Relaxed structures from a DFT study of interstitial H in amorphous In-Sn-Zn oxide (In:Sn:Zn = 3:1:2)

They can include metastable forms and reference structures, such as a clean host or a free molecule. Learned potentials proposed many of the starting structures, and made any amorphous part.

A periodic cell (HIn30O85Sn10Zn20, charge +1), relaxed in r2SCAN:
146
Lattice="12.2777 0 0 0 12.2777 0 0 0 12.2777" pbc="T T T"
O 4.178 12.146 0.03
In 11.846 10.242 0.064
Zn 2.49 6.042 0.174
O 4.452 6.432 0.163
O 10.653 2.612 0.252
Zn 5.718 7.896 0.306
O 7.825 1.499 0.498
O 8.87 4.555 0.453
Zn 5.408 4.808 0.458
O 2.335 4.214 0.581
O 4.385 9.387 0.587
O 1.709 10.616 0.788
O 11.138 12.12 0.768
O 4.795 3.076 1.011
O 1.653 7.48 1.192
Zn 7.577 11.954 1.212
O 9.7 7.037 1.317
O 11.896 4.999 1.49
Sn 11.847 7.088 1.452
O 6.951 8.718 1.469
In 9.026 8.975 1.637
O 2.523 1.189 1.667
In 9.118 2.602 1.775
O 11.554 9.101 1.86
In 0.271 1.56 2.119
O 6.384 5.123 2.141
In 8.445 5.73 2.276
O 8.804 10.943 2.33
In 2.926 3.454 2.424
O 6.008 11.999 2.372
Zn 4.191 0.55 2.476
Zn 5.911 3.163 2.625
In 5.452 9.86 2.604
Zn 10.575 11.755 2.665
Zn 2.751 7.41 2.864
In 1.828 10.565 2.928
O 10.485 1.484 3.08
O 0.398 12.028 3.093
O 7.522 2.412 3.242
O 9.609 4.196 3.213
O 3.363 5.475 3.191
O 0.987 3.099 3.388
Zn 5.412 6.206 3.436
O 4.57 8.035 3.36
O 3.742 11.151 3.449
O 11.836 6.768 3.456
O 4.336 2.368 3.568
In 11.635 4.661 3.598
O 9.365 8.457 3.773
Zn 6.871 0.645 3.879
O 1.575 8.704 3.861
In 11.494 8.763 4.089
O 7.706 5.94 4.291
O 6.571 9.733 4.448
O 10.775 10.774 4.475
Zn 7.893 3.932 4.608
In 8.612 10.326 4.603
O 8.264 0.018 5.018
Zn 0.022 11.883 5.045
Zn 3.136 5.782 5.093
In 9.824 1.366 5.181
O 5.457 0.594 5.368
O 1.569 10.874 5.376
O 6.024 3.936 5.503
O 5.078 6.447 5.491
In 8.716 7.298 5.453
In 5.365 8.494 5.524
In 3.497 11.742 5.535
O 12.24 4.561 5.556
In 4.475 2.583 5.722
In 1.143 2.863 5.686
O 11.866 1.301 5.879
O 2.679 1.399 5.902
O 8.548 2.769 5.96
Sn 1.823 8.916 6.001
O 3.761 9.653 6.047
H 6.062 0.286 6.057
O 2.987 4.134 6.085
O 12.104 8.617 6.13
O 2.02 6.894 6.175
O 8.821 9.209 6.415
Zn 0.044 6.321 6.475
O 10.361 6.727 6.569
Sn 6.113 5.369 6.882
O 7.578 6.69 7.271
O 9.667 0.837 7.44
In 10.542 9.009 7.585
O 5.407 8.515 7.707
O 3.981 11.84 7.653
O 10.011 4.01 7.828
O 4.568 2.191 7.931
O 1.3 3.014 7.947
In 11.643 0.519 7.962
Sn 8.536 2.597 7.962
In 2.481 4.91 8.006
O 2.128 9.198 8.03
In 2.662 1.331 8.235
O 6.996 4.021 8.208
Zn 8.704 11.601 8.214
O 1.283 12.16 8.193
O 4.615 5.51 8.284
Sn 4.045 9.919 8.333
O 0.595 5.738 8.418
In 9.576 6.041 8.366
O 11.301 10.736 8.415
O 7.427 0.798 8.621
Zn 5.524 0.385 8.655
In 11.79 3.856 8.897
In 7.092 8.393 8.949
O 8.573 9.877 9.04
O 10.899 7.642 9.136
In 0.961 10.427 9.323
O 5.689 10.752 9.283
In 5.264 3.462 9.417
O 11.546 1.853 9.589
O 8.466 2.8 10.045
O 3.241 4.205 9.993
O 8.333 6.865 9.985
Zn 0.454 7.086 9.998
O 10.157 4.926 10.245
In 4.487 6.441 10.251
O 3.17 10.231 10.266
O 5.779 1.653 10.476
O 9.544 0.117 10.592
O 2.768 1.484 10.559
O 5.692 8.162 10.556
O 2.467 7.029 10.671
Sn 7.739 1.087 10.791
O 0.332 4.207 10.83
O 6.012 4.836 10.849
In 8.09 4.79 10.759
Zn 10.002 7.683 10.901
O 0.565 9.025 10.89
Zn 8.815 10.547 10.853
O 0.488 11.798 10.974
Sn 1.956 3.196 11.224
In 5.179 10.577 11.284
Sn 11.242 1.012 11.372
O 7.164 11.429 11.586
O 11.578 6.676 11.737
In 2.503 8.886 11.865
O 9.861 9.373 11.912
Sn 10.967 4.605 12.044
Sn 2.178 0.146 12.117
Zn 4.908 1.609 12.161
O 0.769 1.758 12.274

A periodic cell (HIn30O85Sn10Zn20, charge +1), relaxed in HSE06:
146
Lattice="12.2777 0 0 0 12.2777 0 0 0 12.2777" pbc="T T T"
O 0.751 1.756 0.025
O 4.147 12.161 0.029
In 11.839 10.233 0.061
O 10.64 2.613 0.24
Zn 2.516 6.051 0.186
O 4.476 6.423 0.152
Zn 5.721 7.923 0.261
O 8.878 4.568 0.444
O 7.859 1.494 0.502
Zn 5.439 4.804 0.457
O 2.342 4.214 0.589
O 4.386 9.399 0.55
O 1.709 10.617 0.788
O 11.129 12.098 0.756
O 4.799 3.079 1.014
O 1.644 7.48 1.183
Zn 7.567 11.95 1.207
O 9.693 7.032 1.347
Sn 11.84 7.086 1.44
O 11.897 5.006 1.475
O 6.942 8.734 1.456
In 9.016 8.962 1.637
O 2.52 1.192 1.67
In 9.135 2.588 1.782
O 11.546 9.085 1.837
In 0.282 1.557 2.141
O 6.393 5.14 2.16
In 8.464 5.705 2.295
O 8.795 10.922 2.321
In 2.925 3.466 2.431
O 6.007 11.989 2.382
Zn 4.192 0.557 2.485
Zn 5.912 3.171 2.628
In 5.467 9.856 2.608
Zn 10.561 11.75 2.651
Zn 2.71 7.428 2.877
In 1.841 10.585 2.915
O 10.493 1.47 3.086
O 0.41 12.027 3.084
O 7.526 2.417 3.24
O 9.647 4.173 3.179
O 3.343 5.486 3.211
O 0.994 3.099 3.381
Zn 5.348 6.219 3.398
O 11.85 6.769 3.435
O 4.546 8.056 3.351
O 3.74 11.161 3.454
O 4.327 2.391 3.572
In 11.651 4.667 3.578
O 9.371 8.451 3.78
O 1.552 8.749 3.847
Zn 6.879 0.644 3.889
In 11.496 8.762 4.066
O 7.79 5.901 4.318
O 6.581 9.706 4.445
O 10.774 10.766 4.442
Zn 7.893 3.914 4.627
In 8.619 10.306 4.602
Zn 0.014 11.868 5.029
O 8.283 12.275 5.008
Zn 3.15 5.787 5.135
In 9.827 1.345 5.193
O 5.447 0.612 5.367
O 1.576 10.895 5.391
O 6.008 3.937 5.52
O 12.245 4.543 5.529
O 5.097 6.459 5.487
In 8.752 7.284 5.463
In 5.352 8.504 5.523
In 3.493 11.745 5.533
In 4.461 2.593 5.726
In 1.129 2.852 5.696
O 11.857 1.28 5.891
O 2.677 1.41 5.902
O 8.569 2.752 5.969
Sn 1.81 8.945 5.992
O 3.751 9.654 6.03
H 6.041 0.309 6.061
O 2.974 4.136 6.116
O 1.991 6.938 6.123
O 12.096 8.66 6.102
O 8.859 9.192 6.411
Zn 0.071 6.293 6.471
O 10.387 6.716 6.583
Sn 6.114 5.372 6.88
O 7.572 6.687 7.265
O 9.666 0.835 7.459
In 10.576 9.005 7.572
O 3.976 11.843 7.634
O 5.422 8.569 7.693
O 4.544 2.197 7.946
O 10.012 4.001 7.853
In 11.633 0.508 7.982
Sn 8.538 2.593 7.966
O 1.285 2.988 7.952
O 2.131 9.229 8.013
In 2.487 4.842 8.052
In 2.656 1.324 8.225
O 6.99 4.006 8.182
Zn 8.679 11.604 8.226
O 1.273 12.177 8.232
O 4.619 5.501 8.287
Sn 4.041 9.935 8.326
O 0.62 5.702 8.421
In 9.605 6.035 8.37
O 11.318 10.724 8.417
O 7.424 0.815 8.626
Zn 5.518 0.402 8.662
In 11.786 3.834 8.917
In 7.101 8.362 8.925
O 8.532 9.879 9.048
O 10.918 7.643 9.123
In 0.971 10.433 9.333
O 5.645 10.787 9.299
In 5.287 3.466 9.409
O 11.538 1.837 9.605
O 8.447 2.807 10.038
O 3.245 4.184 10.009
O 8.354 6.845 9.959
Zn 0.464 7.074 10.001
O 10.171 4.916 10.251
In 4.492 6.429 10.253
O 3.163 10.215 10.252
O 5.79 1.673 10.479
O 5.71 8.12 10.514
O 9.533 0.128 10.606
O 2.756 1.496 10.603
O 2.483 7.031 10.676
Sn 7.74 1.101 10.802
O 0.329 4.188 10.841
O 6.033 4.829 10.84
In 8.107 4.79 10.759
Zn 10.014 7.693 10.884
O 0.57 9.035 10.893
Zn 8.795 10.553 10.858
O 0.49 11.802 10.99
Sn 1.948 3.196 11.25
In 5.151 10.623 11.283
Sn 11.236 1.007 11.387
O 7.143 11.454 11.579
O 11.565 6.671 11.739
In 2.501 8.89 11.856
O 9.848 9.371 11.909
Sn 10.961 4.599 12.049
Sn 2.152 0.152 12.138
Zn 4.848 1.634 12.122

A periodic cell (HIn30O85Sn10Zn20, charge -1), relaxed in r2SCAN:
146
Lattice="12.2777 0 0 0 12.2777 0 0 0 12.2777" pbc="T T T"
O 0.775 1.777 0.014
Zn 4.933 1.633 0.05
In 11.856 10.254 0.063
O 4.183 12.174 0.061
Zn 2.492 6.051 0.219
O 4.435 6.418 0.216
O 10.67 2.634 0.301
Zn 5.725 7.897 0.257
O 7.855 1.503 0.536
O 8.868 4.575 0.452
Zn 5.451 4.821 0.469
O 4.43 9.423 0.541
O 2.289 4.223 0.609
O 1.729 10.624 0.801
O 11.185 12.139 0.81
O 4.761 3.148 1.099
O 1.652 7.504 1.209
O 9.711 7.041 1.308
Zn 7.572 11.987 1.255
O 11.895 5.021 1.497
Sn 11.851 7.105 1.456
O 6.954 8.681 1.462
In 9.03 8.98 1.599
O 2.53 1.194 1.687
In 9.106 2.599 1.818
O 11.554 9.111 1.852
In 0.261 1.578 2.127
O 6.397 5.151 2.162
In 8.461 5.739 2.286
O 8.822 10.927 2.295
In 2.914 3.487 2.448
O 6.02 12.029 2.441
Zn 4.196 0.573 2.544
In 5.465 9.87 2.575
Zn 5.907 3.194 2.691
Zn 10.564 11.778 2.691
Zn 2.723 7.439 2.89
In 1.83 10.599 2.94
O 10.51 1.508 3.097
O 0.424 12.07 3.136
O 9.629 4.198 3.212
O 3.341 5.507 3.197
O 7.5 2.422 3.301
O 4.548 8.062 3.344
O 0.982 3.111 3.399
Zn 5.371 6.235 3.4
O 3.755 11.14 3.441
O 11.848 6.776 3.464
O 4.307 2.389 3.588
In 11.65 4.666 3.61
O 9.38 8.452 3.746
O 1.551 8.744 3.863
Zn 6.744 0.675 4.107
In 11.499 8.77 4.108
O 7.758 5.925 4.297
O 6.601 9.688 4.397
O 10.803 10.778 4.461
Zn 7.883 3.934 4.646
In 8.619 10.321 4.579
O 8.368 0.035 4.846
Zn 3.15 5.803 5.117
Zn 0.038 11.888 5.08
In 9.841 1.388 5.21
In 8.768 7.284 5.447
O 1.607 10.904 5.397
O 6.021 3.942 5.53
O 5.093 6.442 5.46
In 5.386 8.495 5.511
In 3.556 11.763 5.538
O 5.408 0.643 5.553
O 12.222 4.532 5.578
In 4.454 2.576 5.733
In 1.131 2.837 5.732
O 11.846 1.284 5.942
O 2.638 1.379 5.93
O 8.548 2.768 5.996
O 2.946 4.138 6.047
Sn 1.822 8.952 6.013
O 3.782 9.654 6.041
O 1.987 6.935 6.114
O 12.098 8.688 6.157
O 8.892 9.194 6.368
Zn 0.079 6.301 6.501
O 10.409 6.696 6.563
Sn 6.117 5.378 6.9
H 6.986 11.165 6.946
O 7.624 6.656 7.232
Zn 5.911 0.154 7.48
O 9.597 0.751 7.45
In 10.53 9.041 7.643
O 5.398 8.395 7.667
O 4.036 11.796 7.703
O 10.028 3.993 7.843
O 4.474 2.327 7.902
Zn 8.323 11.513 7.874
In 11.571 0.459 8.03
Sn 8.545 2.579 8.006
O 1.321 2.987 7.996
In 2.532 4.799 8.03
O 2.169 9.183 8.043
O 7.03 4.05 8.249
O 1.269 12.182 8.216
In 2.733 1.265 8.278
O 4.603 5.484 8.267
In 9.567 6.04 8.349
Sn 4.097 9.861 8.332
O 0.664 5.714 8.42
O 11.373 10.691 8.507
O 7.319 0.954 8.659
In 11.808 3.852 8.903
In 7.033 8.485 9.009
O 8.633 9.866 8.99
O 10.94 7.616 9.13
In 1.032 10.441 9.349
O 5.798 10.44 9.305
In 5.333 3.362 9.439
O 11.528 1.853 9.606
O 8.35 6.885 9.971
Zn 0.484 7.078 10.002
O 8.525 2.812 10.091
O 3.285 4.22 10.055
O 10.173 4.947 10.247
In 4.453 6.328 10.272
O 3.185 10.269 10.267
O 2.758 1.489 10.579
O 5.681 7.984 10.557
O 9.546 0.168 10.664
O 5.827 1.803 10.711
In 8.093 4.807 10.742
O 2.462 7.026 10.703
Sn 7.709 1.108 10.796
O 0.331 4.203 10.842
Zn 8.871 10.604 10.758
O 6.02 4.819 10.866
Zn 10.015 7.694 10.876
O 0.602 9.035 10.91
O 0.496 11.814 11
Sn 1.965 3.206 11.241
In 5.186 10.685 11.252
Sn 11.238 1.038 11.407
O 7.182 11.451 11.588
O 11.59 6.688 11.74
In 2.541 8.895 11.868
O 9.872 9.398 11.874
Sn 2.182 0.165 12.14
Sn 10.96 4.619 12.054

A periodic cell (HIn30O85Sn10Zn20, charge -1), relaxed in HSE06:
146
Lattice="12.2777 0 0 0 12.2777 0 0 0 12.2777" pbc="T T T"
O 0.758 1.778 0.042
O 4.151 12.185 0.035
In 11.85 10.249 0.064
Zn 2.511 6.061 0.235
O 4.454 6.406 0.212
Zn 5.714 7.919 0.233
O 10.652 2.637 0.283
O 8.875 4.596 0.435
O 7.882 1.501 0.539
Zn 5.472 4.811 0.469
O 4.418 9.434 0.511
O 2.294 4.226 0.625
O 1.726 10.631 0.799
O 11.177 12.125 0.799
O 4.761 3.142 1.103
O 1.64 7.506 1.202
O 9.701 7.04 1.343
Zn 7.556 11.986 1.252
Sn 11.84 7.106 1.442
O 6.939 8.717 1.445
O 11.895 5.03 1.478
In 9.015 8.969 1.605
O 2.531 1.19 1.683
In 9.123 2.578 1.825
O 11.546 9.098 1.833
In 0.272 1.57 2.147
O 6.404 5.163 2.177
In 8.479 5.707 2.297
O 8.809 10.911 2.285
In 2.916 3.501 2.46
O 6.013 12.024 2.45
Zn 4.193 0.585 2.559
In 5.475 9.872 2.584
Zn 5.908 3.198 2.691
Zn 10.545 11.771 2.677
Zn 2.684 7.458 2.904
In 1.848 10.621 2.925
O 10.518 1.491 3.101
O 0.439 12.067 3.128
O 9.67 4.173 3.168
O 3.323 5.521 3.213
O 7.504 2.427 3.301
O 4.527 8.085 3.339
O 0.988 3.11 3.385
Zn 5.315 6.247 3.364
O 11.861 6.778 3.442
O 3.755 11.152 3.455
O 4.3 2.408 3.596
In 11.666 4.671 3.584
O 9.384 8.45 3.758
O 1.533 8.793 3.849
Zn 6.753 0.673 4.119
In 11.5 8.771 4.084
O 7.842 5.887 4.312
O 6.607 9.666 4.401
O 10.799 10.772 4.43
In 8.625 10.303 4.588
Zn 7.877 3.916 4.667
O 8.382 0.016 4.841
Zn 0.031 11.867 5.063
In 9.844 1.368 5.219
Zn 3.163 5.812 5.155
O 1.619 10.927 5.417
O 12.218 4.508 5.546
O 5.11 6.452 5.455
In 8.8 7.269 5.456
In 5.371 8.502 5.509
In 3.555 11.773 5.547
O 5.402 0.661 5.566
O 6.005 3.944 5.55
In 4.44 2.586 5.744
In 1.118 2.825 5.738
O 11.841 1.262 5.944
O 2.639 1.387 5.933
O 8.571 2.752 6.004
Sn 1.808 8.982 6.002
O 3.776 9.663 6.039
O 2.921 4.141 6.053
O 1.956 6.982 6.051
O 12.091 8.744 6.126
O 8.921 9.178 6.373
Zn 0.111 6.255 6.502
O 10.44 6.697 6.576
Sn 6.115 5.381 6.903
H 7.032 11.128 6.948
O 7.632 6.632 7.214
Zn 5.953 0.094 7.454
O 9.61 0.762 7.473
In 10.566 9.03 7.626
O 5.406 8.427 7.655
O 4.053 11.806 7.704
O 4.365 2.443 7.924
O 10.027 3.989 7.865
Zn 8.359 11.516 7.919
In 11.58 0.462 8.041
Sn 8.546 2.577 8.007
O 1.289 2.951 7.99
O 2.165 9.208 8.026
In 2.564 4.696 8.067
O 7.021 4.031 8.224
In 2.728 1.257 8.284
O 4.607 5.487 8.27
In 9.583 6.038 8.345
Sn 4.087 9.867 8.325
O 1.27 12.188 8.251
O 0.707 5.666 8.417
O 11.383 10.691 8.488
O 7.318 0.963 8.655
In 11.805 3.838 8.918
In 7.023 8.494 9.009
O 8.617 9.86 9.018
O 10.965 7.613 9.115
O 5.771 10.424 9.318
In 5.364 3.366 9.436
In 1.03 10.441 9.355
O 11.521 1.841 9.621
O 8.367 6.873 9.942
Zn 0.498 7.055 9.999
O 8.501 2.821 10.079
O 3.284 4.223 10.091
O 10.184 4.939 10.248
O 3.175 10.256 10.247
In 4.451 6.312 10.278
O 5.7 7.938 10.535
O 2.739 1.51 10.615
O 9.535 0.179 10.679
O 5.837 1.813 10.703
In 8.108 4.818 10.738
O 2.473 7.036 10.714
Sn 7.712 1.123 10.806
Zn 8.852 10.612 10.785
O 0.324 4.188 10.852
O 6.04 4.811 10.861
Zn 10.025 7.708 10.852
O 0.601 9.05 10.914
O 0.494 11.821 11.012
In 5.159 10.713 11.244
Sn 1.955 3.215 11.271
Sn 11.232 1.037 11.419
O 7.155 11.479 11.578
O 11.573 6.687 11.74
In 2.532 8.904 11.858
O 9.863 9.394 11.88
Sn 10.949 4.618 12.055
Sn 2.155 0.172 12.154
Zn 4.869 1.656 12.275

A periodic cell (HIn30O85Sn10Zn20, charge +1), relaxed in r2SCAN:
146
Lattice="12.2777 0 0 0 12.2777 0 0 0 12.2777" pbc="T T T"
O 0.72 1.747 0.039
O 4.143 12.131 0.033
Zn 2.499 6.031 0.145
In 11.835 10.228 0.099
O 10.566 2.62 0.167
O 4.448 6.432 0.152
Zn 5.729 7.897 0.305
O 8.834 4.607 0.395
Zn 5.396 4.795 0.427
O 7.846 1.492 0.483
O 2.277 4.219 0.611
O 4.399 9.388 0.571
O 11.031 12.087 0.738
O 1.688 10.58 0.784
O 4.734 3.077 0.981
O 1.639 7.455 1.175
Zn 7.552 11.99 1.241
Sn 11.837 7.04 1.425
O 9.708 7.051 1.424
O 11.835 4.955 1.459
O 6.97 8.674 1.504
O 2.44 1.056 1.721
In 9.039 8.992 1.696
In 9.098 2.615 1.754
O 11.552 9.065 1.89
O 6.333 5.107 2.137
In 0.288 1.513 2.177
In 8.382 5.729 2.232
O 8.753 10.962 2.413
O 5.989 11.995 2.369
Zn 4.172 0.537 2.454
In 2.912 3.523 2.456
Zn 5.888 3.15 2.576
In 5.448 9.843 2.591
Zn 10.49 11.84 2.667
Zn 2.722 7.417 2.864
In 1.851 10.622 2.925
O 10.503 1.579 3.046
O 0.249 11.904 3.076
O 7.482 2.373 3.221
O 9.542 4.208 3.187
O 3.326 5.505 3.239
O 0.996 3.089 3.389
O 11.914 6.671 3.429
O 4.546 8.034 3.37
O 3.78 11.111 3.421
O 4.303 2.383 3.532
Zn 5.372 6.191 3.452
In 11.593 4.579 3.569
O 1.557 8.75 3.836
Zn 6.582 0.739 3.938
O 9.496 8.597 3.85
In 11.595 8.619 4.046
O 7.705 5.992 4.254
O 6.588 9.675 4.434
Zn 7.9 3.904 4.582
In 8.564 10.366 4.685
O 10.418 11.454 4.724
Zn 0.023 11.827 5.09
O 7.977 0.06 5.194
In 9.873 1.251 5.203
Zn 3.082 5.827 5.16
O 1.671 10.977 5.302
In 8.734 7.317 5.428
O 5.417 0.638 5.486
O 6.043 3.949 5.476
O 12.191 4.497 5.537
O 5.033 6.438 5.509
In 5.345 8.48 5.522
In 3.633 11.792 5.524
In 4.507 2.553 5.723
In 1.173 2.859 5.698
H 7.369 0.196 5.94
O 11.941 1.322 5.881
O 8.588 2.713 5.909
O 2.68 1.414 5.95
Sn 1.787 9.027 5.979
O 12.025 9.104 6.013
O 2.981 4.159 6.117
O 1.847 7.002 6.056
O 3.763 9.662 6.076
Zn 0.063 6.196 6.48
O 10.469 6.862 6.521
O 8.742 9.198 6.457
Sn 6.114 5.363 6.873
O 7.632 6.633 7.2
O 9.729 0.909 7.468
In 10.518 9.074 7.567
O 5.371 8.425 7.716
O 3.966 11.813 7.703
O 10.013 4.069 7.771
In 11.734 0.618 7.932
O 4.57 2.204 7.943
Sn 8.56 2.62 7.929
O 1.282 2.964 7.991
O 2.064 9.216 8.014
In 2.506 4.79 8.092
In 2.705 1.296 8.248
O 7.006 4.016 8.192
O 1.307 12.135 8.233
Zn 5.649 0.295 8.315
O 4.621 5.474 8.298
In 9.588 6.101 8.302
Sn 4.02 9.877 8.323
O 0.632 5.706 8.405
O 11.216 10.839 8.433
Zn 9.025 11.671 8.501
O 7.466 0.78 8.613
In 11.764 3.864 8.898
In 7.063 8.531 8.96
O 10.941 7.681 9.096
O 8.651 9.863 9.131
O 5.739 10.647 9.225
In 0.901 10.427 9.337
In 5.287 3.442 9.425
O 11.539 1.865 9.611
O 8.34 6.909 9.921
O 8.48 2.809 10.015
Zn 0.462 7.085 9.979
O 3.245 4.171 10.052
O 10.16 4.95 10.185
In 4.512 6.456 10.235
O 3.181 10.194 10.252
O 9.502 0.095 10.545
O 5.787 1.689 10.507
O 2.749 1.477 10.614
O 2.47 7.025 10.649
O 5.71 8.161 10.577
In 8.087 4.824 10.678
Sn 7.704 1.111 10.773
O 0.321 4.222 10.828
O 6.017 4.856 10.831
Zn 9.992 7.73 10.839
O 0.553 9.023 10.897
Zn 8.751 10.528 10.969
O 0.457 11.791 10.994
In 5.16 10.596 11.242
Sn 1.915 3.181 11.261
Sn 11.204 1.004 11.375
O 7.126 11.441 11.609
O 11.528 6.681 11.717
In 2.507 8.871 11.865
Sn 10.921 4.599 12.002
O 9.854 9.355 11.963
Sn 2.138 0.122 12.131
Zn 4.813 1.614 12.11

A periodic cell (HIn30O85Sn10Zn20, charge +1), relaxed in HSE06:
146
Lattice="12.2777 0 0 0 12.2777 0 0 0 12.2777" pbc="T T T"
O 0.703 1.755 0.064
O 4.473 6.423 0.14
In 11.828 10.222 0.1
O 4.112 12.148 0.078
O 10.555 2.623 0.158
Zn 2.525 6.044 0.163
Zn 5.737 7.925 0.248
O 8.848 4.624 0.389
Zn 5.418 4.786 0.422
O 7.882 1.487 0.489
O 4.395 9.392 0.53
O 2.28 4.228 0.628
O 11.029 12.073 0.729
O 1.679 10.574 0.79
O 4.729 3.07 0.957
O 1.63 7.458 1.169
Zn 7.551 11.983 1.239
O 11.835 4.964 1.446
Sn 11.831 7.039 1.413
O 9.702 7.048 1.455
O 6.963 8.708 1.471
O 2.403 1.022 1.748
In 9.029 8.98 1.698
In 9.119 2.596 1.764
O 11.55 9.048 1.876
O 6.349 5.118 2.147
In 0.289 1.505 2.201
In 8.404 5.701 2.252
Zn 4.177 0.519 2.408
O 8.762 10.943 2.411
O 5.997 11.971 2.375
Zn 5.888 3.14 2.543
In 2.909 3.545 2.471
In 5.462 9.833 2.593
Zn 10.486 11.834 2.668
Zn 2.697 7.434 2.872
In 1.853 10.64 2.921
O 10.511 1.563 3.053
O 0.242 11.893 3.08
O 7.483 2.383 3.212
O 9.579 4.184 3.161
O 3.311 5.518 3.258
O 0.996 3.09 3.384
Zn 5.327 6.195 3.423
O 11.932 6.669 3.407
O 4.538 8.044 3.359
O 3.779 11.104 3.405
O 4.296 2.404 3.512
In 11.609 4.586 3.553
O 1.547 8.781 3.829
Zn 6.593 0.741 3.927
O 9.512 8.594 3.858
In 11.606 8.603 4.029
O 7.785 5.953 4.285
O 6.611 9.633 4.426
Zn 7.904 3.885 4.597
In 8.573 10.352 4.687
O 10.404 11.465 4.737
Zn 0.019 11.833 5.089
O 7.959 0.034 5.202
In 9.871 1.227 5.229
Zn 3.099 5.835 5.196
O 1.677 10.993 5.309
O 5.393 0.657 5.446
In 8.759 7.313 5.441
O 6.032 3.953 5.488
O 12.201 4.496 5.513
O 5.056 6.453 5.511
In 5.338 8.493 5.52
In 3.64 11.792 5.5
In 4.502 2.559 5.701
In 1.155 2.859 5.704
H 7.327 0.167 5.923
O 11.935 1.314 5.917
O 2.674 1.428 5.928
O 8.605 2.693 5.922
O 1.844 7.034 6.036
Sn 1.79 9.049 5.971
O 12.033 9.101 5.987
O 3.758 9.666 6.048
O 2.972 4.159 6.135
Zn 0.085 6.183 6.481
O 10.477 6.844 6.536
O 8.787 9.188 6.455
Sn 6.12 5.365 6.869
O 7.619 6.646 7.215
O 9.722 0.892 7.487
In 10.558 9.066 7.551
O 5.401 8.52 7.697
O 3.96 11.823 7.666
O 10.014 4.053 7.797
O 4.547 2.215 7.947
Sn 8.559 2.609 7.936
In 11.712 0.592 7.963
O 1.277 2.956 7.991
O 2.082 9.256 7.997
In 2.511 4.752 8.113
In 2.697 1.299 8.175
O 7.005 4.002 8.163
O 4.629 5.473 8.296
In 9.614 6.087 8.308
Sn 4.024 9.914 8.325
O 1.298 12.172 8.298
Zn 5.617 0.33 8.399
O 0.648 5.677 8.408
O 11.254 10.808 8.434
Zn 8.957 11.666 8.497
O 7.465 0.8 8.619
In 11.765 3.844 8.914
In 7.088 8.456 8.935
O 10.95 7.678 9.084
O 8.597 9.863 9.135
O 5.671 10.726 9.272
In 5.308 3.45 9.404
In 0.927 10.435 9.354
O 11.531 1.853 9.626
O 8.365 6.88 9.907
O 8.456 2.815 10.013
Zn 0.469 7.074 9.984
O 3.244 4.165 10.062
O 10.173 4.936 10.192
In 4.506 6.432 10.239
O 3.16 10.197 10.246
O 5.795 1.688 10.479
O 5.724 8.109 10.518
O 9.495 0.104 10.555
O 2.785 1.507 10.717
In 8.103 4.819 10.687
O 2.48 7.03 10.658
Sn 7.708 1.121 10.79
O 0.318 4.207 10.837
O 6.037 4.84 10.818
Zn 10.006 7.739 10.829
O 0.552 9.034 10.901
Zn 8.734 10.531 10.967
O 0.463 11.801 11.014
Sn 1.908 3.194 11.291
In 5.128 10.656 11.264
Sn 11.201 1.003 11.39
O 7.114 11.464 11.608
O 11.518 6.677 11.72
In 2.5 8.878 11.856
Zn 4.692 1.657 12
Sn 10.917 4.594 12.006
O 9.842 9.355 11.963
Sn 2.107 0.127 12.168
